Relaxed structures from a DFT study of an adlayer of NH2 on Si-terminated IrSi(011) (axes b < a < c)

They can include metastable forms and reference structures, such as a clean host or a free molecule. Learned potentials proposed many of the starting structures, and made any amorphous part.

A slab (H40Ir48N20Si48), relaxed in rev-vdW-DF2 with the first 48 atoms held:
156
Lattice="13.176 0 0 -5.5698 11.9409 0 0 0 25" pbc="T T F"
Si 6.923 2.416 6
Si -0.296 2.818 6
Si 2.237 5.401 6
Si 8.194 5.803 6
Si -2.449 8.386 6
Si 3.507 8.788 6
Si 6.04 11.371 6
Si -1.179 11.774 6
Ir 0.398 0.6 6.788
Ir 4.62 2.107 6.788
Ir 8.888 3.585 6.788
Ir -0.066 5.092 6.788
Ir 4.201 6.571 6.788
Ir 8.423 8.078 6.788
Ir -0.485 9.556 6.788
Ir 3.737 11.063 6.788
Ir 6.696 0.194 7.05
Ir 10.963 1.672 7.05
Ir 2.009 3.179 7.05
Ir 6.277 4.657 7.05
Ir -2.677 6.164 7.05
Ir 1.59 7.643 7.05
Ir 5.812 9.15 7.05
Ir -3.096 10.628 7.05
Si 2.703 0.961 7.837
Si 8.66 1.364 7.837
Si 11.193 3.947 7.837
Si 3.973 4.349 7.837
Si 6.506 6.932 7.837
Si -0.713 7.334 7.837
Si 1.82 9.917 7.837
Si 7.777 10.319 7.837
Si 12.434 0.724 8.916
Si 5.215 1.126 8.916
Si 7.747 3.709 8.916
Si 0.528 4.111 8.916
Si 3.061 6.694 8.916
Si 9.018 7.096 8.916
Si -1.625 9.68 8.916
Si 4.331 10.082 8.916
Ir 10.131 0.415 9.704
Ir 1.222 1.894 9.704
Ir 5.444 3.401 9.704
Ir 9.712 4.879 9.704
Ir 0.758 6.386 9.704
Ir 5.025 7.864 9.704
Ir -3.929 9.371 9.704
Ir 0.339 10.849 9.704
Ir 2.801 4.449 9.896
Ir 6.621 10.452 9.92
Ir 7.489 1.483 9.967
Ir -1.366 2.973 10.006
Ir 7.115 5.959 10.004
Ir -1.862 7.464 9.955
Ir 2.438 8.943 9.983
Ir -2.265 11.91 10.018
Si 4.813 5.61 10.623
Si 3.443 2.301 10.703
Si 9.512 2.631 10.656
Si -1.174 5.29 10.678
Si 0.139 8.605 10.731
Si 2.568 11.262 10.689
Si -4.547 11.583 10.716
Si 7.314 8.275 10.77
Si 0.029 1.953 11.792
Si 5.911 2.175 11.802
Si 8.412 4.822 11.764
Si 1.36 5.251 11.774
Si 3.852 7.898 11.824
Si -3.361 8.16 11.819
Si -0.992 10.862 11.83
Si 5.099 11.254 11.791
Ir 6.104 4.514 12.42
Ir 1.522 7.494 12.388
Ir 10.811 1.722 12.466
Ir 8.102 2.546 12.539
Ir 10.449 5.842 12.455
Ir 3.213 10.052 12.539
Ir -3.299 10.384 12.458
Ir 4.025 1.094 12.593
Ir 2.052 3.037 12.616
Ir -0.556 4.113 12.586
Ir 3.617 5.615 12.593
Ir 5.923 9.073 12.563
Ir 7.838 6.923 12.691
Ir 7.327 11.716 12.658
Ir 1.113 11.883 12.67
Ir -0.995 8.653 12.799
Si 5.455 6.923 13.516
Si 10.336 3.774 13.715
Si 1.032 1.302 14.097
Si 8.431 0.36 14.235
Si 3.848 3.691 14.223
Si 7.367 9.963 14.211
Si 0.095 10.3 14.198
N 8.602 3.543 14.325
N 10.198 0.956 14.363
H 8.046 4.407 14.375
N 0.035 5.127 14.365
N -2.101 6.546 14.367
N -4.026 9.659 14.36
N 4.283 1.914 14.502
N 5.659 4.091 14.47
H 1.019 4.854 14.469
Si -0.232 6.956 14.47
N 1.596 7.259 14.477
N 3.47 10.586 14.549
H 10.894 0.223 14.56
H -3.955 8.637 14.568
H -2.717 7.311 14.658
H 5.222 1.677 14.839
H 6.237 3.324 14.829
H 2.244 6.512 14.759
N 8.308 7.017 14.755
H 4.44 10.415 14.827
H 1.886 8.152 14.909
H 5.83 4.934 15.042
H 8.833 6.17 14.991
H 3.551 1.488 15.114
H 10.338 1.688 15.074
H -0.499 4.688 15.13
H -2.24 5.782 15.059
H 2.804 9.976 15.072
H -3.592 10.202 15.111
H -2.753 11.806 15.086
H 8.434 2.951 15.157
N 2.07 0.548 15.321
N 5.307 6.872 15.29
H 7.456 6.969 15.323
N -1.215 10.884 15.318
N -0.06 2.007 15.395
N 10.95 3.785 15.399
H -1.391 3.166 15.541
N 1.171 9.738 15.593
H 4.436 6.476 15.654
N 7.916 1.043 15.818
H -0.555 1.207 15.814
N 3.243 4.325 15.785
H 5.544 7.738 15.779
N 6.965 10.024 15.927
H -1.472 10.059 15.879
H 6.925 0.964 16.045
H 2.288 4.049 16.021
H -0.846 11.553 16.008
H 0.57 2.333 16.142
H 1.562 0.241 16.153
H 10.282 3.719 16.168
N -0.419 7.339 16.214
H 0.581 9.101 16.152
H 1.335 10.562 16.184
H 6.005 10.058 16.264
H 8.465 0.789 16.645
H 3.833 4.148 16.604
H 7.576 9.585 16.617
H -1.294 7.108 16.685
H 0.364 7.091 16.82

A slab (H40Ir48N20Si48), relaxed in rev-vdW-DF2 with the first 48 atoms held:
156
Lattice="13.176 0 0 -5.5698 11.9409 0 0 0 25" pbc="T T F"
Si 6.923 2.416 6
Si -0.296 2.818 6
Si 2.237 5.401 6
Si 8.194 5.803 6
Si -2.449 8.386 6
Si 3.507 8.788 6
Si 6.04 11.371 6
Si -1.179 11.774 6
Ir 0.398 0.6 6.788
Ir 4.62 2.107 6.788
Ir 8.888 3.585 6.788
Ir -0.066 5.092 6.788
Ir 4.201 6.571 6.788
Ir 8.423 8.078 6.788
Ir -0.485 9.556 6.788
Ir 3.737 11.063 6.788
Ir 6.696 0.194 7.05
Ir 10.963 1.672 7.05
Ir 2.009 3.179 7.05
Ir 6.277 4.657 7.05
Ir -2.677 6.164 7.05
Ir 1.59 7.643 7.05
Ir 5.812 9.15 7.05
Ir -3.096 10.628 7.05
Si 2.703 0.961 7.837
Si 8.66 1.364 7.837
Si 11.193 3.947 7.837
Si 3.973 4.349 7.837
Si 6.506 6.932 7.837
Si -0.713 7.334 7.837
Si 1.82 9.917 7.837
Si 7.777 10.319 7.837
Si 12.434 0.724 8.916
Si 5.215 1.126 8.916
Si 7.747 3.709 8.916
Si 0.528 4.111 8.916
Si 3.061 6.694 8.916
Si 9.018 7.096 8.916
Si -1.625 9.68 8.916
Si 4.331 10.082 8.916
Ir 10.131 0.415 9.704
Ir 1.222 1.894 9.704
Ir 5.444 3.401 9.704
Ir 9.712 4.879 9.704
Ir 0.758 6.386 9.704
Ir 5.025 7.864 9.704
Ir -3.929 9.371 9.704
Ir 0.339 10.849 9.704
Ir 2.811 4.472 9.926
Ir -1.87 7.456 9.945
Ir 6.605 10.432 9.947
Ir 7.496 1.475 9.958
Ir -1.369 2.956 9.999
Ir 7.114 5.95 9.983
Ir 2.423 8.927 9.991
Ir -2.269 11.916 10.014
Si 3.45 2.311 10.694
Si 9.518 2.627 10.658
Si -1.154 5.279 10.668
Si 4.805 5.631 10.691
Si 7.285 8.281 10.712
Si 0.134 8.608 10.71
Si 2.589 11.252 10.694
Si -4.567 11.583 10.698
Si 0.01 1.888 11.787
Si 5.929 2.167 11.776
Si 8.409 4.832 11.77
Si 1.364 5.273 11.804
Si 3.729 7.841 11.787
Si -3.324 8.187 11.823
Si -0.986 10.905 11.818
Si 5.151 11.192 11.829
Ir 6.091 4.465 12.344
Ir -2.693 5.829 12.429
Ir -3.331 10.45 12.431
Ir 10.81 1.7 12.482
Ir 8.119 2.541 12.533
Ir 7.889 7.009 12.547
Ir 1.36 7.5 12.499
Ir 3.211 10.023 12.545
Ir 4.034 1.124 12.593
Ir 2.032 3.002 12.583
Ir -0.548 4.038 12.557
Ir 5.836 8.905 12.639
Ir 1.151 11.902 12.642
Ir 3.593 5.62 12.704
Ir -1.021 8.795 12.734
Ir 7.382 11.706 12.676
Si 10.375 3.809 13.719
Si 1.05 1.305 14.113
Si 4.72 7.241 14.139
Si 0.141 10.322 14.201
Si 8.43 0.388 14.252
N 8.632 3.557 14.307
Si 3.91 3.783 14.272
N -1.852 6.579 14.279
Si 0.05 6.698 14.275
Si 7.44 9.189 14.318
N 10.192 1.031 14.405
N 5.751 4.08 14.372
H 8.102 4.435 14.359
N 0.145 4.884 14.363
N -4.04 9.889 14.366
N 4.271 1.994 14.497
H 1.113 4.543 14.451
H -2.227 7.51 14.51
N 3.579 10.663 14.512
N 8.067 7.478 14.605
H 2.551 7.79 14.571
H 10.888 0.33 14.688
H 6.321 3.295 14.704
H 4.592 10.59 14.652
H -3.329 9.293 14.811
H 5.199 1.754 14.858
H 6.01 4.926 14.904
H -4.047 10.786 14.889
H 8.992 7.337 15.018
H 3.525 1.557 15.075
H 10.297 1.802 15.077
H 8.45 2.981 15.146
H -0.413 4.524 15.147
H -2.094 5.933 15.056
H 7.377 6.857 15.074
H 3.169 9.922 15.091
N 3.397 7.902 15.168
H -2.663 11.862 15.217
N -1.079 11.085 15.328
N 2.071 0.533 15.356
N -0.051 2.01 15.407
N 10.961 3.842 15.421
H 1.841 9.068 15.527
H -1.43 3.169 15.584
N 5.656 6.582 15.581
N 1.025 9.674 15.605
N 7.897 1.058 15.828
N 6.824 9.86 15.839
H -0.675 11.894 15.815
H -0.456 1.207 15.908
N 3.375 4.278 15.898
H 2.594 4.934 15.963
N 0.355 6.975 15.985
H 3.233 7.294 15.977
H 6.918 0.894 16.065
H 0.564 2.47 16.094
H 5.005 5.96 16.089
H 5.862 9.647 16.103
H -1.226 10.391 16.074
H 10.263 3.797 16.165
H 5.862 7.356 16.225
H 1.743 0.537 16.32
H 0.392 7.957 16.284
H 1.198 10.372 16.331
H 8.468 0.812 16.643
H 3.285 3.564 16.623
H -0.185 6.403 16.639
H 7.421 9.878 16.67

A slab (H42Ir48N21Si48), relaxed in rev-vdW-DF2 with the first 48 atoms held:
159
Lattice="13.176 0 0 -5.5698 11.9409 0 0 0 25" pbc="T T F"
Si 6.923 2.416 6
Si -0.296 2.818 6
Si 2.237 5.401 6
Si 8.194 5.803 6
Si -2.449 8.386 6
Si 3.507 8.788 6
Si 6.04 11.371 6
Si -1.179 11.774 6
Ir 0.398 0.6 6.788
Ir 4.62 2.107 6.788
Ir 8.888 3.585 6.788
Ir -0.066 5.092 6.788
Ir 4.201 6.571 6.788
Ir 8.423 8.078 6.788
Ir -0.485 9.556 6.788
Ir 3.737 11.063 6.788
Ir 6.696 0.194 7.05
Ir 10.963 1.672 7.05
Ir 2.009 3.179 7.05
Ir 6.277 4.657 7.05
Ir -2.677 6.164 7.05
Ir 1.59 7.643 7.05
Ir 5.812 9.15 7.05
Ir -3.096 10.628 7.05
Si 2.703 0.961 7.837
Si 8.66 1.364 7.837
Si 11.193 3.947 7.837
Si 3.973 4.349 7.837
Si 6.506 6.932 7.837
Si -0.713 7.334 7.837
Si 1.82 9.917 7.837
Si 7.777 10.319 7.837
Si 12.434 0.724 8.916
Si 5.215 1.126 8.916
Si 7.747 3.709 8.916
Si 0.528 4.111 8.916
Si 3.061 6.694 8.916
Si 9.018 7.096 8.916
Si -1.625 9.68 8.916
Si 4.331 10.082 8.916
Ir 10.131 0.415 9.704
Ir 1.222 1.894 9.704
Ir 5.444 3.401 9.704
Ir 9.712 4.879 9.704
Ir 0.758 6.386 9.704
Ir 5.025 7.864 9.704
Ir -3.929 9.371 9.704
Ir 0.339 10.849 9.704
Ir 2.811 4.465 9.92
Ir 7.494 1.483 9.957
Ir -1.361 2.969 10.013
Ir 7.105 5.954 10
Ir -1.86 7.464 9.962
Ir 2.436 8.935 9.977
Ir 6.621 10.442 9.966
Ir -2.261 11.917 9.995
Si 4.81 5.619 10.649
Si 3.429 2.308 10.716
Si 9.524 2.634 10.655
Si -1.179 5.29 10.691
Si 7.304 8.272 10.75
Si 0.141 8.6 10.731
Si 2.573 11.264 10.669
Si -4.551 11.598 10.711
Si 0.026 1.918 11.816
Si 5.915 2.137 11.766
Si 8.43 4.851 11.768
Si 1.353 5.245 11.793
Si 3.823 7.843 11.784
Si -3.373 8.17 11.826
Si -0.94 10.864 11.8
Si 5.123 11.279 11.811
Ir 6.138 4.479 12.363
Ir 1.524 7.5 12.402
Ir -3.23 10.427 12.392
Ir 10.835 1.707 12.472
Ir 8.123 2.535 12.526
Ir 10.428 5.88 12.48
Ir 5.835 9.101 12.527
Ir 3.197 10.065 12.511
Ir 4.016 1.074 12.584
Ir 2.025 3.008 12.648
Ir -0.575 4.107 12.594
Ir 3.616 5.554 12.65
Ir 7.712 6.971 12.668
Ir 7.392 11.651 12.707
Ir 1.111 11.894 12.682
Ir -0.99 8.659 12.815
Si 10.337 3.783 13.716
Si 5.427 6.493 13.847
Si 1.027 1.266 14.14
Si 8.433 0.418 14.229
Si 3.844 3.566 14.235
Si 7.621 9.584 14.178
Si 0.081 10.321 14.211
H 6.215 2.822 14.338
N 8.604 3.564 14.308
N 5.724 3.721 14.277
H 8.07 4.442 14.345
N 5.07 8.233 14.309
N -3.773 9.908 14.349
N 10.217 0.974 14.377
N -0.022 5.134 14.378
N -2.203 6.544 14.433
H 4.057 8.383 14.36
N 4.185 1.789 14.539
H 0.96 4.852 14.502
Si -0.295 6.958 14.484
N 1.546 7.27 14.488
N 3.449 10.642 14.528
H 10.896 0.226 14.572
N 7.931 7.772 14.636
H 2.229 6.536 14.724
H -2.683 7.413 14.662
H -3.122 9.228 14.756
H 5.082 1.51 14.944
H 1.815 8.163 14.935
H 4.401 10.514 14.887
H -3.726 10.776 14.912
H 6.115 4.329 15.009
H 8.861 7.598 15.018
H 3.405 1.379 15.08
H 10.377 1.71 15.079
H 8.424 2.987 15.147
H -0.578 4.705 15.133
H 5.5 8.673 15.143
H 2.77 10.057 15.06
H -2.426 5.83 15.151
H 7.299 7.264 15.268
N -0.018 2.103 15.4
N 10.922 3.78 15.415
N -1.181 10.955 15.4
H -2.707 11.857 15.408
N 1.986 0.491 15.456
H -1.417 3.168 15.556
N 5.713 6.048 15.608
N 1.164 9.745 15.605
N 7.938 1.089 15.823
N 6.878 10 15.774
N 3.438 4.078 15.91
H 6.747 11.005 15.901
H 0.632 2.68 15.956
H 2.64 4.702 16.03
H 5.017 5.368 15.965
H -1.428 10.128 15.964
H 6.947 1.055 16.063
H -0.371 1.394 16.059
H -0.702 11.562 16.08
H 10.239 3.692 16.168
H 5.588 6.863 16.215
N -0.456 7.333 16.241
H 0.57 9.121 16.175
H 1.348 10.567 16.194
H 1.658 0.608 16.412
H 8.491 0.831 16.645
H 3.377 3.33 16.606
H 7.379 9.645 16.597
H -1.3 7.036 16.731
H 0.353 7.109 16.824

A slab (H42Ir48N21Si48), relaxed in rev-vdW-DF2 with the first 48 atoms held:
159
Lattice="13.176 0 0 -5.5698 11.9409 0 0 0 25" pbc="T T F"
Si 6.923 2.416 6
Si -0.296 2.818 6
Si 2.237 5.401 6
Si 8.194 5.803 6
Si -2.449 8.386 6
Si 3.507 8.788 6
Si 6.04 11.371 6
Si -1.179 11.774 6
Ir 0.398 0.6 6.788
Ir 4.62 2.107 6.788
Ir 8.888 3.585 6.788
Ir -0.066 5.092 6.788
Ir 4.201 6.571 6.788
Ir 8.423 8.078 6.788
Ir -0.485 9.556 6.788
Ir 3.737 11.063 6.788
Ir 6.696 0.194 7.05
Ir 10.963 1.672 7.05
Ir 2.009 3.179 7.05
Ir 6.277 4.657 7.05
Ir -2.677 6.164 7.05
Ir 1.59 7.643 7.05
Ir 5.812 9.15 7.05
Ir -3.096 10.628 7.05
Si 2.703 0.961 7.837
Si 8.66 1.364 7.837
Si 11.193 3.947 7.837
Si 3.973 4.349 7.837
Si 6.506 6.932 7.837
Si -0.713 7.334 7.837
Si 1.82 9.917 7.837
Si 7.777 10.319 7.837
Si 12.434 0.724 8.916
Si 5.215 1.126 8.916
Si 7.747 3.709 8.916
Si 0.528 4.111 8.916
Si 3.061 6.694 8.916
Si 9.018 7.096 8.916
Si -1.625 9.68 8.916
Si 4.331 10.082 8.916
Ir 10.131 0.415 9.704
Ir 1.222 1.894 9.704
Ir 5.444 3.401 9.704
Ir 9.712 4.879 9.704
Ir 0.758 6.386 9.704
Ir 5.025 7.864 9.704
Ir -3.929 9.371 9.704
Ir 0.339 10.849 9.704
Ir 7.489 1.478 9.946
Ir 2.81 4.468 9.921
Ir -1.37 2.969 10.018
Ir 7.102 5.951 10.004
Ir -1.861 7.461 9.956
Ir 2.437 8.934 9.981
Ir 6.622 10.451 9.977
Ir -2.26 11.91 9.981
Si 3.439 2.311 10.691
Si 9.518 2.631 10.659
Si -1.179 5.295 10.689
Si 4.809 5.617 10.654
Si 7.296 8.276 10.75
Si 0.143 8.593 10.734
Si 2.581 11.26 10.662
Si -4.542 11.595 10.711
Si -0.01 1.915 11.785
Si 5.903 2.128 11.762
Si 8.406 4.846 11.765
Si 1.358 5.245 11.804
Si 3.845 7.852 11.802
Si -3.345 8.184 11.821
Si -0.933 10.853 11.797
Si 5.122 11.285 11.827
Ir 6.115 4.47 12.383
Ir 1.53 7.499 12.409
Ir -3.22 10.43 12.415
Ir 4.005 1.05 12.545
Ir 10.809 1.721 12.514
Ir 8.097 2.526 12.508
Ir 10.408 5.876 12.467
Ir 5.832 9.097 12.533
Ir 3.199 10.062 12.512
Ir 2.012 2.998 12.61
Ir -0.598 4.107 12.594
Ir 1.121 11.871 12.647
Ir 3.642 5.602 12.661
Ir 7.753 7.001 12.66
Ir 7.397 11.643 12.706
Ir -0.963 8.682 12.825
Si 10.283 3.824 13.738
Si 5.554 6.538 13.798
Si 0.918 1.325 14.124
Si 8.388 0.392 14.238
Si 3.714 3.4 14.236
Si 7.747 9.796 14.235
N 8.535 3.532 14.3
N 5.553 3.682 14.261
H 7.965 4.389 14.298
Si 0.139 10.321 14.253
N 10.139 1.012 14.418
N -0.055 5.12 14.392
N -2.185 6.619 14.386
N 5.099 8.229 14.363
H 4.088 8.38 14.406
N 4.136 1.645 14.537
H 6.118 2.846 14.456
Si -0.266 6.955 14.475
N 1.578 7.22 14.493
N 8.03 7.983 14.541
N -3.626 10.112 14.457
N 3.461 10.638 14.523
H -0.969 2.531 14.633
H 0.91 4.802 14.556
H -2.634 7.52 14.554
H 10.839 0.304 14.67
H 2.248 6.466 14.699
H 1.875 8.1 14.947
H -2.983 9.433 14.881
H 4.422 10.531 14.862
H -3.455 11.016 14.928
H 3.404 1.103 15.013
H 5.029 1.367 14.951
H 5.731 4.382 14.992
H 8.94 7.769 14.955
H 10.244 1.747 15.13
H 8.324 2.944 15.127
H -2.449 5.953 15.137
H 2.801 10.033 15.062
N -0.305 2.027 15.227
H -0.635 4.752 15.156
H 7.338 7.544 15.182
H 5.544 8.665 15.186
H -1.812 11.425 15.315
N 10.714 3.975 15.533
N 6.103 6.159 15.52
N -0.894 11.041 15.518
N 1.84 0.699 15.606
N 1.225 9.676 15.607
N 7.796 1.043 15.802
H 0.161 2.701 15.849
H 6.839 5.511 15.803
N 6.95 10.139 15.81
N 3.164 3.831 15.886
H 6.823 0.803 16.016
H 11.435 3.436 16.012
H 2.799 4.776 16.016
H 6.729 11.125 15.971
H 9.897 4.005 16.142
H 0.631 9.004 16.124
H 1.134 0.215 16.175
H 2.09 1.531 16.162
N -0.424 7.314 16.233
H 1.354 10.469 16.247
H 5.47 6.34 16.299
H -0.991 10.425 16.328
H 8.368 0.847 16.629
H 3.826 3.642 16.646
H -1.306 7.118 16.707
H 7.382 9.756 16.657
H 0.346 7.005 16.828

A slab (H42Ir48N21Si48), relaxed in rev-vdW-DF2 with the first 48 atoms held:
159
Lattice="13.176 0 0 -5.5698 11.9409 0 0 0 25" pbc="T T F"
Si 6.923 2.416 6
Si -0.296 2.818 6
Si 2.237 5.401 6
Si 8.194 5.803 6
Si -2.449 8.386 6
Si 3.507 8.788 6
Si 6.04 11.371 6
Si -1.179 11.774 6
Ir 0.398 0.6 6.788
Ir 4.62 2.107 6.788
Ir 8.888 3.585 6.788
Ir -0.066 5.092 6.788
Ir 4.201 6.571 6.788
Ir 8.423 8.078 6.788
Ir -0.485 9.556 6.788
Ir 3.737 11.063 6.788
Ir 6.696 0.194 7.05
Ir 10.963 1.672 7.05
Ir 2.009 3.179 7.05
Ir 6.277 4.657 7.05
Ir -2.677 6.164 7.05
Ir 1.59 7.643 7.05
Ir 5.812 9.15 7.05
Ir -3.096 10.628 7.05
Si 2.703 0.961 7.837
Si 8.66 1.364 7.837
Si 11.193 3.947 7.837
Si 3.973 4.349 7.837
Si 6.506 6.932 7.837
Si -0.713 7.334 7.837
Si 1.82 9.917 7.837
Si 7.777 10.319 7.837
Si 12.434 0.724 8.916
Si 5.215 1.126 8.916
Si 7.747 3.709 8.916
Si 0.528 4.111 8.916
Si 3.061 6.694 8.916
Si 9.018 7.096 8.916
Si -1.625 9.68 8.916
Si 4.331 10.082 8.916
Ir 10.131 0.415 9.704
Ir 1.222 1.894 9.704
Ir 5.444 3.401 9.704
Ir 9.712 4.879 9.704
Ir 0.758 6.386 9.704
Ir 5.025 7.864 9.704
Ir -3.929 9.371 9.704
Ir 0.339 10.849 9.704
Ir 2.81 4.465 9.929
Ir 7.491 1.48 9.955
Ir -1.37 2.968 10.009
Ir 7.102 5.949 10.004
Ir -1.858 7.462 9.956
Ir 2.439 8.937 9.982
Ir 6.628 10.457 9.988
Ir -2.26 11.909 9.978
Si 4.811 5.619 10.649
Si 3.443 2.308 10.694
Si 9.514 2.634 10.663
Si -1.176 5.291 10.687
Si 7.293 8.276 10.748
Si 0.147 8.592 10.725
Si 2.575 11.263 10.671
Si -4.546 11.605 10.72
Si -0.008 1.923 11.787
Si 5.906 2.129 11.768
Si 8.408 4.847 11.766
Si 1.372 5.249 11.804
Si 3.848 7.861 11.805
Si -3.356 8.178 11.814
Si -0.919 10.834 11.797
Si 5.124 11.284 11.823
Ir 6.108 4.468 12.385
Ir 1.532 7.505 12.402
Ir -3.224 10.428 12.383
Ir 4.01 1.03 12.535
Ir 10.82 1.722 12.489
Ir 8.099 2.524 12.533
Ir 10.418 5.881 12.466
Ir 5.833 9.101 12.536
Ir 3.202 10.07 12.518
Ir 2.018 2.996 12.632
Ir -0.583 4.112 12.588
Ir 3.655 5.627 12.647
Ir 7.754 7 12.656
Ir 7.387 11.665 12.736
Ir 1.114 11.881 12.69
Ir -0.983 8.647 12.808
Si 10.275 3.815 13.71
Si 5.561 6.537 13.796
Si 8.436 0.432 14.235
Si 0.908 1.368 14.152
Si 7.784 9.816 14.245
Si 0.139 10.278 14.23
Si 3.688 3.26 14.269
N 8.533 3.562 14.311
N 5.499 3.66 14.253
H 7.963 4.419 14.302
N 10.209 1.021 14.407
N -0.035 5.133 14.373
N -2.189 6.57 14.406
N 5.114 8.23 14.369
H 4.103 8.378 14.424
N -3.586 10.078 14.422
H 6.115 2.86 14.45
H 0.94 4.838 14.512
Si -0.281 6.957 14.477
N 1.564 7.238 14.485
N 8.033 7.987 14.528
N 3.492 10.666 14.515
H 10.903 0.292 14.617
N 4.172 1.527 14.565
H -2.667 7.44 14.637
H 2.229 6.485 14.71
H 5.132 1.315 14.847
H -2.979 9.322 14.753
H 4.461 10.546 14.828
H 1.866 8.119 14.937
H -3.23 10.942 14.88
H 3.518 0.844 15
H 5.649 4.376 14.979
H 8.935 7.755 14.95
H 10.349 1.773 15.095
H -0.598 4.718 15.127
H -2.415 5.849 15.121
H 2.845 10.057 15.063
H 8.353 2.989 15.153
H 7.337 7.56 15.169
H 5.569 8.659 15.191
N -0.137 2.283 15.363
N 10.821 3.883 15.421
N -1.102 10.853 15.42
N 1.858 0.617 15.537
N 6.1 6.127 15.51
H -1.511 3.282 15.581
N 1.267 9.689 15.601
N 7.917 1.081 15.835
H 6.85 5.493 15.784
N 7.002 10.089 15.847
H 0.552 2.866 15.866
N 3.139 3.739 15.904
H 2.788 4.695 15.99
H -1.32 10.042 16.014
H 6.691 11.04 16.048
H 6.933 0.961 16.079
H -0.423 1.593 16.072
H -0.727 11.546 16.079
H -4.339 11.937 16.062
H 2.108 1.375 16.184
H 10.119 3.78 16.154
N -0.445 7.331 16.232
H 0.665 9.076 16.173
H 1.416 10.522 16.185
H 5.505 6.353 16.307
H 8.489 0.835 16.648
H 3.806 3.582 16.666
H -1.302 7.053 16.712
H 7.451 9.699 16.681
H 0.351 7.078 16.82

A slab (H42Ir48N21Si48), relaxed in rev-vdW-DF2 with the first 48 atoms held:
159
Lattice="13.176 0 0 -5.5698 11.9409 0 0 0 25" pbc="T T F"
Si 6.923 2.416 6
Si -0.296 2.818 6
Si 2.237 5.401 6
Si 8.194 5.803 6
Si -2.449 8.386 6
Si 3.507 8.788 6
Si 6.04 11.371 6
Si -1.179 11.774 6
Ir 0.398 0.6 6.788
Ir 4.62 2.107 6.788
Ir 8.888 3.585 6.788
Ir -0.066 5.092 6.788
Ir 4.201 6.571 6.788
Ir 8.423 8.078 6.788
Ir -0.485 9.556 6.788
Ir 3.737 11.063 6.788
Ir 6.696 0.194 7.05
Ir 10.963 1.672 7.05
Ir 2.009 3.179 7.05
Ir 6.277 4.657 7.05
Ir -2.677 6.164 7.05
Ir 1.59 7.643 7.05
Ir 5.812 9.15 7.05
Ir -3.096 10.628 7.05
Si 2.703 0.961 7.837
Si 8.66 1.364 7.837
Si 11.193 3.947 7.837
Si 3.973 4.349 7.837
Si 6.506 6.932 7.837
Si -0.713 7.334 7.837
Si 1.82 9.917 7.837
Si 7.777 10.319 7.837
Si 12.434 0.724 8.916
Si 5.215 1.126 8.916
Si 7.747 3.709 8.916
Si 0.528 4.111 8.916
Si 3.061 6.694 8.916
Si 9.018 7.096 8.916
Si -1.625 9.68 8.916
Si 4.331 10.082 8.916
Ir 10.131 0.415 9.704
Ir 1.222 1.894 9.704
Ir 5.444 3.401 9.704
Ir 9.712 4.879 9.704
Ir 0.758 6.386 9.704
Ir 5.025 7.864 9.704
Ir -3.929 9.371 9.704
Ir 0.339 10.849 9.704
Ir 2.813 4.466 9.923
Ir 7.497 1.485 9.955
Ir -1.354 2.986 10.024
Ir 7.114 5.95 9.994
Ir -1.869 7.46 9.999
Ir 2.44 8.937 9.973
Ir 6.622 10.448 9.961
Ir -2.259 11.914 9.993
Si 4.824 5.613 10.645
Si 3.431 2.307 10.719
Si 9.534 2.641 10.657
Si 7.306 8.274 10.734
Si 0.145 8.607 10.736
Si 2.573 11.266 10.669
Si -4.55 11.604 10.704
Si -1.209 5.303 10.751
Si 0.034 1.932 11.825
Si 5.929 2.139 11.769
Si 8.495 4.87 11.787
Si 1.359 5.246 11.798
Si 3.853 7.841 11.781
Si -3.388 8.177 11.849
Si -0.928 10.829 11.799
Si 5.124 11.29 11.809
Ir 6.171 4.479 12.357
Ir 1.573 7.511 12.385
Ir -3.228 10.436 12.38
Ir 10.85 1.702 12.474
Ir 8.146 2.529 12.527
Ir 5.828 9.113 12.498
Ir 3.2 10.062 12.505
Ir 4.025 1.063 12.575
Ir -0.583 4.123 12.631
Ir 3.641 5.548 12.647
Ir 2.034 3.015 12.652
Ir -2.773 5.97 12.69
Ir 7.67 6.98 12.655
Ir 7.405 11.649 12.707
Ir 1.113 11.888 12.666
Ir -1.023 8.592 12.794
Si 10.381 3.773 13.771
Si 5.445 6.511 13.845
Si 1.079 1.235 14.133
Si 8.436 0.41 14.219
Si 3.876 3.565 14.23
Si 7.658 9.663 14.184
Si 0.102 10.274 14.176
N 8.637 3.526 14.319
N 5.754 3.735 14.281
H 8.055 4.373 14.346
Si -0.165 7.003 14.347
N 5.089 8.256 14.299
N -3.71 9.868 14.331
N 10.221 0.957 14.371
H 6.251 2.842 14.364
N -0.061 5.157 14.405
H 4.077 8.404 14.365
N 4.225 1.788 14.52
N 1.627 7.249 14.49
N 3.448 10.636 14.519
H 10.894 0.205 14.567
H 0.891 4.811 14.595
N 7.898 7.871 14.559
H -3.134 9.074 14.638
H 2.279 6.482 14.698
N 10.031 6.324 14.772
H 8.872 7.592 14.839
H 5.126 1.505 14.911
H 4.399 10.512 14.883
H -3.558 10.684 14.938
H 6.124 4.365 15.009
H 9.191 5.783 15.016
H 1.9 8.127 14.967
H 2.769 10.045 15.045
H 3.45 1.379 15.072
H 10.388 1.696 15.072
H -0.703 4.771 15.126
H 5.527 8.698 15.126
H 8.453 2.94 15.153
H 7.285 7.417 15.242
H -2.43 5.856 15.338
N 2.057 0.472 15.434
N 0.045 2.046 15.411
N 10.99 3.644 15.443
N -1.141 10.925 15.367
H -2.638 11.838 15.37
H -1.351 3.024 15.56
N 5.725 6.048 15.599
N 1.179 9.68 15.575
N 7.934 1.071 15.815
N 6.914 10.058 15.781
H 0.686 2.645 15.95
N 3.462 4.073 15.903
H -1.416 10.102 15.923
H 6.775 11.058 15.938
H 2.625 4.641 16.028
H 4.99 5.412 15.957
N -0.688 7.4 16.015
H -0.647 11.516 16.05
H 6.944 1.017 16.056
H -0.274 1.332 16.081
H -1.701 7.519 16.103
H 0.586 9.025 16.113
H 10.358 3.676 16.242
H 5.682 6.86 16.221
H 1.335 10.489 16.19
H 1.726 0.563 16.392
H 8.491 0.813 16.634
H 3.468 3.339 16.616
H 7.406 9.679 16.597
H -0.375 6.761 16.753
